Relaxed crystal structures

InAl2N3 (Cmc21), relaxed in PBEsol:
{"group": "Cmc2_1", "cell": {"a": 9.756, "b": 5.611, "c": 5.208}, "sites": [["In", "4a", 0, 0.1778, 0], ["Al", "8b", 0.1715, 0.3365, 0.4955], ["N", "4a", 0, 0.2, 0.5822], ["N", "8b", 0.1844, 0.351, 0.131]]}
